Relaxed structures from a DFT study of Ti at the (11-22)[1-100] symmetric tilt grain boundary in hcp Ru

They can include metastable forms and reference structures, such as a clean host or a free molecule. Learned potentials proposed many of the starting structures, and made any amorphous part.

A bicrystal and its third vector (Ru175Ti), relaxed in r2SCAN:
176
Lattice="9.3673 5.0477 0 0 10.0955 -0.0001 0.0001 -0.0001 25.3831" pbc="T T T"
Ru 0.764 2.328 0
Ru 1.581 4.852 0
Ru 6.263 4.852 0
Ru 0.764 7.376 0
Ru 5.447 7.375 0
Ru 1.581 9.9 0
Ru 6.264 9.9 0
Ru 5.448 12.423 0
Ru 3.112 3.064 1.249
Ru 8.6 5.587 1.249
Ru 3.111 8.112 1.249
Ru 7.796 8.112 1.249
Ru 3.916 10.635 1.249
Ru 8.6 10.636 1.25
Ru 7.795 13.159 1.249
Ru 3.917 5.588 1.251
Ru 1.582 1.25 2.325
Ru 0.762 3.774 2.323
Ru 5.446 3.773 2.325
Ru 1.582 6.298 2.322
Ru 6.266 6.297 2.323
Ru 0.763 8.821 2.324
Ru 5.446 8.821 2.324
Ru 6.266 11.345 2.323
Ru 3.12 4.495 3.506
Ru 7.804 4.497 3.506
Ru 3.909 7.018 3.505
Ru 8.592 7.02 3.505
Ru 3.12 9.545 3.506
Ru 7.803 9.544 3.506
Ru 3.908 12.068 3.506
Ru 8.592 12.067 3.506
Ru 1.563 2.693 4.62
Ru 0.783 5.216 4.622
Ru 5.465 5.215 4.622
Ru 1.563 7.741 4.623
Ru 6.245 7.74 4.623
Ru 0.781 10.264 4.622
Ru 5.467 10.263 4.624
Ru 6.247 12.788 4.621
Ru 3.906 3.428 5.785
Ru 3.123 5.956 5.783
Ru 7.805 5.954 5.784
Ru 3.909 8.48 5.785
Ru 8.591 8.478 5.785
Ru 3.122 11.001 5.784
Ru 7.805 11.001 5.784
Ru 8.59 13.524 5.784
Ru 0.782 1.617 6.907
Ru 1.566 4.144 6.906
Ru 6.247 4.14 6.909
Ru 0.779 6.667 6.903
Ru 5.464 6.661 6.91
Ru 1.563 9.19 6.902
Ru 6.249 9.186 6.904
Ru 5.464 11.714 6.903
Ru 3.124 2.356 8.064
Ru 3.908 4.879 8.065
Ru 8.588 4.877 8.065
Ru 3.122 7.397 8.068
Ru 7.809 7.403 8.065
Ru 3.904 9.92 8.07
Ru 8.591 9.923 8.066
Ru 7.808 12.448 8.067
Ru 0.78 3.076 9.188
Ru 5.461 3.072 9.199
Ru 1.563 5.602 9.188
Ru 6.251 5.602 9.182
Ru 0.783 8.119 9.181
Ru 5.459 8.122 9.186
Ru 1.568 10.646 9.185
Ru 6.249 10.647 9.182
Ru 3.926 11.353 10.346
Ru 3.106 3.792 10.378
Ru 3.924 6.3 10.378
Ru 8.607 6.323 10.363
Ru 3.107 8.836 10.365
Ru 7.792 8.849 10.363
Ru 8.615 11.365 10.366
Ru 7.79 13.894 10.362
Ru 1.542 1.974 11.448
Ru 0.783 4.506 11.446
Ru 5.473 4.517 11.435
Ru 1.571 7.038 11.439
Ru 6.263 7.046 11.441
Ru 0.762 9.551 11.441
Ru 5.452 9.557 11.444
Ru 6.274 12.075 11.436
Ti 3.949 2.659 12.692
Ru 7.795 5.245 12.692
Ru 3.11 5.279 12.692
Ru 3.927 7.771 12.692
Ru 8.601 7.774 12.692
Ru 3.088 10.262 12.692
Ru 7.795 10.291 12.692
Ru 8.608 12.812 12.692
Ru 1.542 1.974 13.936
Ru 0.783 4.505 13.938
Ru 5.473 4.517 13.949
Ru 1.571 7.037 13.944
Ru 6.263 7.046 13.943
Ru 0.762 9.551 13.943
Ru 5.452 9.557 13.94
Ru 6.274 12.074 13.948
Ru 3.106 3.792 15.006
Ru 3.924 6.3 15.006
Ru 8.607 6.323 15.021
Ru 3.107 8.836 15.019
Ru 7.792 8.849 15.021
Ru 3.926 11.353 15.038
Ru 8.615 11.365 15.018
Ru 7.79 13.894 15.022
Ru 0.78 3.075 16.196
Ru 5.461 3.072 16.185
Ru 1.563 5.602 16.196
Ru 6.251 5.602 16.202
Ru 0.783 8.118 16.202
Ru 5.459 8.122 16.198
Ru 1.568 10.645 16.199
Ru 6.249 10.647 16.202
Ru 3.124 2.355 17.32
Ru 3.908 4.878 17.319
Ru 8.588 4.876 17.319
Ru 3.122 7.396 17.315
Ru 7.809 7.403 17.319
Ru 3.904 9.92 17.313
Ru 8.591 9.923 17.318
Ru 7.809 12.448 17.317
Ru 0.782 1.617 18.477
Ru 1.566 4.144 18.477
Ru 6.247 4.139 18.475
Ru 0.779 6.667 18.481
Ru 5.464 6.661 18.474
Ru 1.563 9.189 18.482
Ru 6.249 9.185 18.48
Ru 5.464 11.713 18.481
Ru 3.906 3.428 19.598
Ru 3.123 5.956 19.601
Ru 7.805 5.954 19.6
Ru 3.909 8.479 19.599
Ru 8.591 8.478 19.599
Ru 3.122 11.001 19.599
Ru 7.805 11.001 19.6
Ru 8.59 13.524 19.6
Ru 1.563 2.692 20.764
Ru 0.783 5.216 20.762
Ru 5.465 5.215 20.762
Ru 1.563 7.741 20.761
Ru 6.245 7.74 20.761
Ru 0.781 10.264 20.762
Ru 5.467 10.263 20.76
Ru 6.247 12.788 20.763
Ru 3.12 4.495 21.878
Ru 7.804 4.497 21.878
Ru 3.909 7.017 21.879
Ru 8.592 7.02 21.878
Ru 3.121 9.544 21.878
Ru 7.803 9.544 21.878
Ru 3.909 12.068 21.877
Ru 8.592 12.067 21.878
Ru 1.582 1.249 23.059
Ru 0.762 3.774 23.061
Ru 5.447 3.772 23.059
Ru 1.583 6.298 23.062
Ru 6.266 6.297 23.06
Ru 0.763 8.821 23.06
Ru 5.446 8.821 23.06
Ru 6.266 11.345 23.061
Ru 3.113 3.063 24.135
Ru 3.917 5.588 24.133
Ru 8.6 5.587 24.134
Ru 3.111 8.112 24.135
Ru 7.796 8.111 24.135
Ru 3.916 10.634 24.134
Ru 8.6 10.635 24.134
Ru 7.795 13.159 24.135

A bicrystal and its third vector (Ru43Ti), relaxed in r2SCAN:
44
Lattice="4.6836 0 0 0 5.0477 0.0001 0 0.0006 25.4117" pbc="T T T"
Ru 0.764 2.332 0.001
Ru 1.577 4.857 0
Ru 3.107 3.066 1.247
Ru 3.915 0.541 1.25
Ru 1.58 1.251 2.324
Ru 0.761 3.774 2.325
Ru 3.906 1.972 3.504
Ru 3.118 4.499 3.507
Ru 0.779 0.169 4.626
Ru 1.56 2.695 4.624
Ru 3.119 0.909 5.778
Ru 3.906 3.429 5.785
Ru 0.778 1.619 6.909
Ru 1.561 4.144 6.91
Ru 3.123 2.349 8.066
Ru 3.907 4.872 8.061
Ru 1.558 0.559 9.181
Ru 0.779 3.071 9.203
Ru 3.929 1.245 10.362
Ru 3.113 3.792 10.366
Ru 1.554 1.987 11.445
Ru 0.792 4.515 11.443
Ru 3.137 0.215 12.706
Ti 3.927 2.679 12.706
Ru 1.556 1.988 13.967
Ru 0.793 4.516 13.969
Ru 3.114 3.793 15.047
Ru 3.93 1.246 15.05
Ru 1.558 0.56 16.231
Ru 0.78 3.071 16.209
Ru 3.124 2.35 17.347
Ru 3.908 4.873 17.351
Ru 0.779 1.62 18.504
Ru 1.563 4.145 18.502
Ru 3.121 0.909 19.634
Ru 3.907 3.43 19.628
Ru 0.78 0.17 20.787
Ru 1.561 2.696 20.789
Ru 3.907 1.972 21.908
Ru 3.119 4.5 21.905
Ru 1.58 1.252 23.088
Ru 0.762 3.775 23.087
Ru 3.915 0.542 24.162
Ru 3.108 3.066 24.165
